Relaxed structures: C2/m As2Te3(201) on I-4 ZnIn2Te4(100)

3 cells of As2Te3(201) on 2 of ZnIn2Te4(100), with [010] along [010]; the film is strained by +2.0% and −3.9% in the plane and +0.0% along its normal. The learned potential PET-MAD placed the film on the substrate, for up to three pairs of terminations. DFT then relaxed up to 6 Å on each side of the interface, with the rest of the substrate held and the rest of the film rigid, and the same atoms of each slab alone.

The strained slab of C2/m As2Te3(201) alone (48 As and 72 Te atoms), relaxed in r2SCAN+rVV10:
120
Lattice="-12.3058 0 0 -6.1529 -12.3832 0 0 0 34.56" pbc="T T F"
Te -12.351 -4.875 6.542
Te -8.249 -4.875 6.543
Te -4.147 -4.875 6.543
Te -10.301 -1.384 7.135
Te -6.199 -1.383 7.136
Te -2.097 -1.384 7.135
Te -14.405 -10.331 8.001
Te -10.303 -10.33 8.001
Te -6.201 -10.331 8.001
As -12.351 -7.012 7.987
As -8.249 -7.012 7.987
As -4.147 -7.013 7.987
As -10.302 -3.841 8.343
As -6.199 -3.841 8.343
As -2.097 -3.841 8.343
As -12.353 -0.762 8.978
As -8.251 -0.762 8.978
As -4.148 -0.761 8.978
Te -14.403 -6.448 9.69
Te -10.301 -6.448 9.69
Te -6.199 -6.448 9.69
As -16.455 -9.969 9.776
As -12.354 -9.969 9.776
As -8.251 -9.969 9.776
Te -12.352 -3.216 10.225
Te -8.25 -3.215 10.224
Te -4.148 -3.215 10.224
Te -16.454 -12.336 10.936
Te -12.352 -12.335 10.936
Te -8.25 -12.335 10.936
Te -14.405 -9.226 12.238
Te -10.303 -9.226 12.238
Te -6.201 -9.226 12.238
Te -12.357 -5.945 12.889
Te -8.255 -5.945 12.889
Te -4.153 -5.945 12.889
As -14.404 -11.555 13.465
As -10.302 -11.555 13.465
As -6.2 -11.555 13.465
Te -10.307 -2.566 13.641
Te -6.205 -2.566 13.641
Te -2.103 -2.566 13.641
As -16.457 -8.371 14.162
As -12.355 -8.371 14.162
As -8.253 -8.371 14.162
As -14.409 -5.289 14.718
As -10.307 -5.289 14.718
As -6.205 -5.289 14.718
Te -16.454 -11.097 15.236
Te -12.352 -11.097 15.236
Te -8.25 -11.097 15.236
As -12.359 -2.106 15.412
As -8.257 -2.106 15.412
As -4.155 -2.106 15.412
Te -14.404 -7.714 15.994
Te -10.302 -7.714 15.994
Te -6.2 -7.714 15.994
Te -12.357 -4.434 16.641
Te -8.255 -4.434 16.641
Te -4.153 -4.434 16.641
Te -10.303 -1.29 17.917
Te -6.201 -1.29 17.917
Te -2.099 -1.29 17.917
Te -14.408 -10.393 18.569
Te -10.306 -10.393 18.569
Te -6.204 -10.393 18.569
As -10.302 -3.618 19.145
As -6.2 -3.618 19.145
As -2.098 -3.618 19.145
Te -12.358 -7.013 19.321
Te -8.256 -7.013 19.321
Te -4.154 -7.013 19.321
As -12.355 -0.434 19.842
As -8.253 -0.434 19.842
As -4.151 -0.434 19.842
As -16.46 -9.736 20.398
As -12.358 -9.736 20.398
As -8.256 -9.736 20.398
Te -12.352 -3.161 20.916
Te -8.25 -3.161 20.916
Te -4.148 -3.161 20.916
As -14.41 -6.553 21.092
As -10.308 -6.553 21.092
As -6.206 -6.553 21.092
Te -16.455 -12.161 21.673
Te -12.353 -12.161 21.673
Te -8.251 -12.161 21.673
Te -14.408 -8.881 22.321
Te -10.306 -8.881 22.321
Te -6.204 -8.881 22.321
Te -12.348 -5.821 23.631
Te -8.246 -5.821 23.631
Te -4.144 -5.821 23.631
Te -10.3 -2.565 24.248
Te -6.198 -2.565 24.248
Te -2.096 -2.565 24.248
Te -14.397 -11.552 24.877
Te -10.295 -11.552 24.877
Te -6.193 -11.552 24.877
As -12.354 -8.138 24.863
As -8.252 -8.138 24.863
As -4.151 -8.138 24.863
As -14.413 -4.948 25.55
As -10.311 -4.948 25.55
As -6.209 -4.948 25.55
As -12.358 -1.889 26.113
As -8.256 -1.889 26.113
As -4.154 -1.889 26.113
As -16.448 -11.096 26.584
As -12.346 -11.096 26.584
As -8.244 -11.096 26.584
Te -14.416 -7.797 26.637
Te -10.314 -7.797 26.637
Te -6.212 -7.797 26.637
Te -12.353 -4.303 27.406
Te -8.251 -4.303 27.406
Te -4.149 -4.303 27.406
Te -10.292 -0.925 27.947
Te -6.19 -0.925 27.947
Te -2.088 -0.925 27.947
